Relaxed structures: I4/m Ga2Te5(100) on F-43m GaAs(111)B

2 cells of Ga2Te5(100) on 8 of GaAs(111)B, with [010] along [10-1]; the film is strained by +0.9% and −0.3% in the plane and −0.2% along its normal. The learned potential PET-MAD placed the film on the substrate, for up to three pairs of terminations. DFT then relaxed up to 6 Å on each side of the interface, with the rest of the substrate held and the rest of the film rigid, and the same atoms of each slab alone.

The interface (56 As, 80 Ga and 60 Te atoms), relaxed in r2SCAN+rVV10:
196
Lattice="7.9899 0 0 0 13.8389 0 0 0 60.48" pbc="T T F"
Ga 3.992 2.481 7.548
Ga 2.153 5.671 7.544
Ga 5.836 5.673 7.548
Ga 7.987 9.4 7.548
Ga 1.841 12.592 7.548
Ga 6.148 12.59 7.544
As 7.987 0.291 7.632
As 1.741 3.31 7.629
As 6.244 3.308 7.63
As 3.992 7.21 7.632
As 2.249 10.227 7.63
As 5.736 10.229 7.629
As 0 6.915 7.692
As 3.995 13.834 7.692
Ga 0.002 0.004 10.113
Ga 1.993 3.455 10.11
Ga 5.999 3.454 10.113
Ga 3.997 6.924 10.113
Ga 2.004 10.374 10.113
Ga 5.988 10.374 10.11
Ga 3.998 -0.001 10.187
Ga 0.003 6.918 10.187
As 1.993 1.155 10.977
As 6.001 1.155 10.978
As 0.002 4.604 10.977
As 3.996 4.611 10.967
As 2.006 8.074 10.978
As 5.988 8.075 10.977
As 0.001 11.53 10.967
As 3.997 11.524 10.977
Ga 1.998 1.153 13.414
Ga 5.992 1.153 13.414
Ga 0 4.613 13.414
Ga 3.995 4.613 13.414
Ga 1.998 8.073 13.414
Ga 5.992 8.073 13.414
Ga 0 11.532 13.414
Ga 3.995 11.532 13.414
As 0 2.307 14.23
As 3.995 2.307 14.23
As 1.998 5.766 14.23
As 5.992 5.766 14.23
As 0 9.226 14.23
As 3.995 9.226 14.23
As 1.998 12.686 14.23
As 5.992 12.686 14.23
Ga 0 2.307 16.676
Ga 3.995 2.307 16.676
Ga 1.998 5.766 16.676
Ga 5.992 5.766 16.676
Ga 0 9.226 16.676
Ga 3.995 9.226 16.676
Ga 1.998 12.686 16.676
Ga 5.992 12.686 16.676
As 0 0 17.491
As 3.995 0 17.491
As 1.998 3.46 17.491
As 5.992 3.46 17.491
As 0 6.919 17.491
As 3.995 6.919 17.491
As 1.998 10.379 17.491
As 5.992 10.379 17.491
Ga 0 0 19.938
Ga 3.995 0 19.938
Ga 1.998 3.46 19.938
Ga 5.992 3.46 19.938
Ga 0 6.919 19.938
Ga 3.995 6.919 19.938
Ga 1.998 10.379 19.938
Ga 5.992 10.379 19.938
As 1.998 1.153 20.753
As 5.992 1.153 20.753
As 0 4.613 20.753
As 3.995 4.613 20.753
As 1.998 8.073 20.753
As 5.992 8.073 20.753
As 0 11.532 20.753
As 3.995 11.532 20.753
Ga 1.998 1.153 23.2
Ga 5.992 1.153 23.2
Ga 0 4.613 23.2
Ga 3.995 4.613 23.2
Ga 1.998 8.073 23.2
Ga 5.992 8.073 23.2
Ga 0 11.532 23.2
Ga 3.995 11.532 23.2
As 7.97 2.313 23.912
As 3.995 9.21 23.938
As 1.993 12.688 23.941
As 4.002 2.282 24.009
As 6.02 12.699 23.976
As 1.99 5.757 24.105
As 5.967 5.78 24.114
As 0.012 9.237 24.12
Ga 7.798 2.386 26.301
Ga 3.986 9.234 26.34
Ga 2.052 12.701 26.345
Ga 5.977 12.613 26.395
Ga 4.099 2.303 26.46
Ga 6.048 5.696 26.648
Ga 1.774 5.854 26.617
Ga 0.052 9.101 26.653
As 1.955 3.347 27.125
As 0.056 0.081 27.201
As 5.94 10.36 27.295
As 2.138 10.466 27.335
As 4.036 13.707 27.346
As 3.857 6.955 27.359
As 5.947 3.413 27.55
As 7.893 6.912 27.73
Ga 1.523 1.461 28.605
Ga 4.15 11.405 28.81
Te 3.408 7.596 30.021
Te 0.097 11.318 29.962
Te 0.209 4.14 30.181
Te 3.135 0.885 30.569
Ga 1.527 9.445 31.181
Te 5.233 11.271 31.264
Ga 1.749 5.944 31.385
Ga 1.44 12.88 31.58
Te 5.676 4.206 31.704
Ga 1.535 2.537 31.866
Te 0.203 7.682 32.645
Te 7.924 0.738 32.942
Te 2.825 11.061 32.894
Te 2.887 4.345 33.188
Te 4.18 7.674 34.037
Te 4.16 0.771 34.063
Te 7.015 4.24 34.137
Te 7.018 11.143 34.282
Te 1.518 0.772 35.522
Ga 5.493 2.507 35.524
Ga 5.521 5.961 35.542
Te 1.518 7.692 35.522
Ga 5.493 9.427 35.524
Ga 5.521 12.88 35.542
Te 4.017 4.24 36.885
Te 4.017 11.16 36.885
Te 6.854 0.794 37.014
Te 6.854 7.713 37.014
Te 0.169 4.216 38.045
Te 0.169 11.135 38.045
Te 2.995 0.77 38.177
Te 2.995 7.69 38.177
Ga 1.526 2.501 39.544
Te 5.513 4.232 39.524
Ga 1.498 5.967 39.525
Ga 1.526 9.421 39.544
Te 5.513 11.151 39.524
Ga 1.498 12.886 39.525
Te 0.022 0.78 40.886
Te 0.022 7.7 40.886
Te 2.859 4.253 41.016
Te 2.859 11.173 41.016
Te 4.164 0.756 42.047
Te 4.164 7.675 42.047
Te 6.99 4.23 42.178
Te 6.99 11.15 42.178
Te 1.518 0.772 43.526
Ga 5.493 2.507 43.527
Ga 5.521 5.961 43.545
Te 1.518 7.692 43.526
Ga 5.493 9.427 43.527
Ga 5.521 12.88 43.545
Te 4.017 4.24 44.888
Te 4.017 11.16 44.888
Te 6.854 0.794 45.017
Te 6.854 7.713 45.017
Te 0.169 4.216 46.048
Te 0.169 11.135 46.048
Te 2.995 0.77 46.18
Te 2.995 7.69 46.18
Ga 1.526 2.501 47.547
Te 5.513 4.232 47.527
Ga 1.498 5.967 47.529
Ga 1.526 9.421 47.547
Te 5.513 11.151 47.527
Ga 1.498 12.886 47.529
Te 7.945 0.78 48.876
Te 7.945 7.7 48.876
Te 2.831 4.248 49.019
Te 2.831 11.167 49.019
Te 4.11 0.78 49.972
Te 4.11 7.7 49.972
Te 6.885 4.237 50.187
Te 6.885 11.156 50.187
Te 1.33 0.78 51.284
Te 1.33 7.699 51.284
Ga 5.319 2.557 51.569
Ga 5.321 5.92 51.567
Ga 5.319 9.476 51.569
Ga 5.321 12.839 51.567
Te 6.775 0.779 52.89
Te 6.775 7.699 52.89
Te 3.968 4.24 52.973
Te 3.968 11.16 52.973

The strained slab of I4/m Ga2Te5(100) alone (24 Ga and 60 Te atoms), relaxed in r2SCAN+rVV10:
84
Lattice="7.9899 0 0 0 13.8389 0 0 0 36" pbc="T T F"
Te 3.028 0.711 6.561
Te 0.19 4.167 6.621
Te 3.028 7.631 6.561
Te 0.19 11.087 6.621
Ga 1.654 5.947 7.949
Ga 1.654 12.866 7.949
Ga 1.655 2.391 7.952
Ga 1.654 9.31 7.952
Te 5.659 4.173 8.245
Te 5.659 11.093 8.245
Te 0.097 0.708 9.335
Te 0.097 7.627 9.335
Te 2.862 4.171 9.549
Te 2.862 11.09 9.549
Te 4.164 0.698 10.5
Te 4.164 7.617 10.5
Te 7.024 4.164 10.651
Te 7.024 11.084 10.651
Te 1.489 0.708 11.987
Ga 5.464 2.443 11.988
Ga 5.492 5.896 12.007
Te 1.489 7.627 11.987
Ga 5.464 9.362 11.988
Ga 5.492 12.816 12.007
Te 3.988 4.176 13.349
Te 3.988 11.095 13.349
Te 6.825 0.729 13.479
Te 6.825 7.648 13.479
Te 0.14 4.151 14.51
Te 0.14 11.07 14.51
Te 2.966 0.706 14.641
Te 2.966 7.625 14.641
Ga 1.497 2.436 16.008
Te 5.484 4.167 15.989
Ga 1.469 5.902 15.99
Ga 1.497 9.356 16.008
Te 5.484 11.087 15.989
Ga 1.469 12.822 15.99
Te 7.983 0.716 17.351
Te 7.983 7.635 17.351
Te 2.83 4.189 17.48
Te 2.83 11.108 17.48
Te 4.135 0.691 18.511
Te 4.135 7.611 18.511
Te 6.961 4.165 18.643
Te 6.961 11.085 18.643
Te 1.489 0.708 19.99
Ga 5.464 2.443 19.992
Ga 5.492 5.896 20.01
Te 1.489 7.627 19.99
Ga 5.464 9.362 19.992
Ga 5.492 12.816 20.01
Te 3.988 4.176 21.353
Te 3.988 11.095 21.353
Te 6.825 0.729 21.482
Te 6.825 7.648 21.482
Te 0.14 4.151 22.513
Te 0.14 11.07 22.513
Te 2.966 0.706 22.645
Te 2.966 7.625 22.645
Ga 1.497 2.436 24.012
Te 5.484 4.167 23.992
Ga 1.469 5.902 23.993
Ga 1.497 9.356 24.012
Te 5.484 11.087 23.992
Ga 1.469 12.822 23.993
Te 7.916 0.716 25.34
Te 7.916 7.635 25.34
Te 2.802 4.183 25.483
Te 2.802 11.103 25.483
Te 4.081 0.716 26.436
Te 4.081 7.635 26.436
Te 6.856 4.172 26.651
Te 6.856 11.091 26.651
Te 1.301 0.715 27.748
Te 1.301 7.635 27.748
Ga 5.29 2.492 28.033
Ga 5.292 5.855 28.031
Ga 5.29 9.411 28.033
Ga 5.292 12.775 28.031
Te 6.746 0.715 29.355
Te 3.939 4.176 29.437
Te 6.746 7.634 29.355
Te 3.939 11.095 29.437

The interface (56 As, 80 Ga and 60 Te atoms), relaxed in r2SCAN+rVV10:
196
Lattice="7.9899 0 0 0 13.8389 0 0 0 60.48" pbc="T T F"
As 5.987 5.761 6.798
As 1.992 12.681 6.798
Ga 5.987 3.704 8.356
Ga 4.208 6.794 8.365
Ga 7.767 6.79 8.367
Ga 1.992 10.624 8.356
Ga 0.213 13.713 8.365
Ga 3.772 13.71 8.367
As 5.984 1.148 8.885
As 1.989 8.068 8.885
Ga 1.994 3.463 9.24
Ga 5.989 10.382 9.24
As 1.994 1.129 9.505
As 4.017 4.624 9.508
As 7.96 4.619 9.505
As 5.988 8.049 9.505
As 0.022 11.543 9.508
As 3.965 11.538 9.505
Ga 5.992 1.155 11.602
Ga 1.997 8.075 11.602
Ga 1.997 1.166 11.926
Ga 0.011 4.606 11.926
Ga 3.985 4.607 11.93
Ga 5.992 8.085 11.926
Ga 4.006 11.526 11.926
Ga 7.98 11.526 11.93
As 0 2.307 12.661
As 3.995 2.307 12.661
As 1.998 5.766 12.661
As 5.992 5.766 12.661
As 0 9.226 12.661
As 3.995 9.226 12.661
As 1.998 12.686 12.661
As 5.992 12.686 12.661
Ga 0 2.307 15.107
Ga 3.995 2.307 15.107
Ga 1.998 5.766 15.107
Ga 5.992 5.766 15.107
Ga 0 9.226 15.107
Ga 3.995 9.226 15.107
Ga 1.998 12.686 15.107
Ga 5.992 12.686 15.107
As 0 0 15.922
As 3.995 0 15.922
As 1.998 3.46 15.922
As 5.992 3.46 15.922
As 0 6.919 15.922
As 3.995 6.919 15.922
As 1.998 10.379 15.922
As 5.992 10.379 15.922
Ga 0 0 18.369
Ga 3.995 0 18.369
Ga 1.998 3.46 18.369
Ga 5.992 3.46 18.369
Ga 0 6.919 18.369
Ga 3.995 6.919 18.369
Ga 1.998 10.379 18.369
Ga 5.992 10.379 18.369
As 1.998 1.153 19.184
As 5.992 1.153 19.184
As 0 4.613 19.184
As 3.995 4.613 19.184
As 1.998 8.073 19.184
As 5.992 8.073 19.184
As 0 11.532 19.184
As 3.995 11.532 19.184
Ga 1.998 1.153 21.631
Ga 5.992 1.153 21.631
Ga 0 4.613 21.631
Ga 3.995 4.613 21.631
Ga 1.998 8.073 21.631
Ga 5.992 8.073 21.631
Ga 0 11.532 21.631
Ga 3.995 11.532 21.631
As 0 2.307 22.446
As 3.995 2.307 22.446
As 1.998 5.766 22.446
As 5.992 5.766 22.446
As 0 9.226 22.446
As 3.995 9.226 22.446
As 1.998 12.686 22.446
As 5.992 12.686 22.446
Ga 3.959 2.322 24.881
Ga 7.963 2.294 24.875
Ga 1.997 5.786 24.872
Ga 5.991 5.816 24.893
Ga 0.012 9.28 24.917
Ga 3.977 9.26 24.913
Ga 2.002 12.691 24.891
Ga 5.999 12.7 24.905
As 3.991 0.023 25.701
As 1.947 3.471 25.654
As 5.969 3.497 25.651
As 3.975 6.946 25.703
As 0.024 6.953 25.679
As 0.018 13.834 25.708
As 2.01 10.42 25.814
As 5.977 10.413 25.774
Ga 3.812 0.187 28.135
Ga 1.92 3.304 28.071
Ga 5.963 3.53 28.079
Ga 3.787 7.029 28.148
Ga 0.153 7.074 28.108
Ga 0.169 0.016 28.158
Ga 1.873 10.282 28.31
Ga 6.089 10.428 28.256
As 6.018 1.178 28.686
As 3.879 4.628 28.757
As 5.968 8.033 28.776
As 0.006 11.6 29.199
As 1.964 1.221 29.291
Te 7.958 4.686 29.27
As 1.992 8.098 29.372
Te 4.003 11.714 29.414
Te 6.579 1.23 31.225
Te 3.145 4.491 31.271
Te 6.418 7.873 31.32
Ga 4.07 9.523 31.79
Te 0.585 11.376 32.039
Ga 4.887 13.155 31.957
Ga 4.74 2.746 32.517
Ga 4.807 6.134 32.56
Te 6.029 11.222 33.254
Te 3.218 0.78 33.388
Te 3.126 7.735 33.716
Te 6.217 4.38 33.816
Te 2.091 11.252 34.745
Te 7.323 0.853 34.755
Te 7.315 7.795 34.752
Te 2.166 4.306 34.905
Te 4.701 0.864 36.207
Ga 0.686 2.599 36.209
Ga 0.714 6.052 36.227
Te 4.701 7.783 36.207
Ga 0.686 9.518 36.209
Ga 0.714 12.972 36.227
Te 7.201 4.332 37.57
Te 7.201 11.251 37.57
Te 2.048 0.885 37.699
Te 2.048 7.805 37.699
Te 3.353 4.307 38.73
Te 3.353 11.227 38.73
Te 6.179 0.862 38.862
Te 6.179 7.781 38.862
Ga 4.709 2.593 40.229
Te 0.706 4.324 40.209
Ga 4.681 6.059 40.211
Ga 4.709 9.512 40.229
Te 0.706 11.243 40.209
Ga 4.681 12.978 40.211
Te 3.206 0.872 41.572
Te 3.206 7.792 41.572
Te 6.043 4.345 41.701
Te 6.043 11.264 41.701
Te 7.348 0.848 42.732
Te 7.348 7.767 42.732
Te 2.184 4.322 42.864
Te 2.184 11.241 42.864
Te 4.701 0.864 44.211
Ga 0.686 2.599 44.212
Ga 0.714 6.052 44.23
Te 4.701 7.783 44.211
Ga 0.686 9.518 44.212
Ga 0.714 12.972 44.23
Te 7.201 4.332 45.573
Te 7.201 11.251 45.573
Te 2.048 0.885 45.702
Te 2.048 7.805 45.702
Te 3.353 4.307 46.733
Te 3.353 11.227 46.733
Te 6.179 0.862 46.865
Te 6.179 7.781 46.865
Ga 4.709 2.593 48.232
Te 0.706 4.324 48.212
Ga 4.681 6.059 48.214
Ga 4.709 9.512 48.232
Te 0.706 11.243 48.212
Ga 4.681 12.978 48.214
Te 3.139 0.872 49.561
Te 3.139 7.792 49.561
Te 6.015 4.339 49.704
Te 6.015 11.259 49.704
Te 7.293 0.872 50.657
Te 7.293 7.791 50.657
Te 2.079 4.328 50.872
Te 2.079 11.248 50.872
Te 4.514 0.872 51.969
Te 4.514 7.791 51.969
Ga 0.513 2.648 52.254
Ga 0.515 6.011 52.252
Ga 0.513 9.567 52.254
Ga 0.515 12.931 52.252
Te 1.968 0.871 53.575
Te 1.968 7.79 53.575
Te 7.152 4.332 53.658
Te 7.152 11.251 53.658
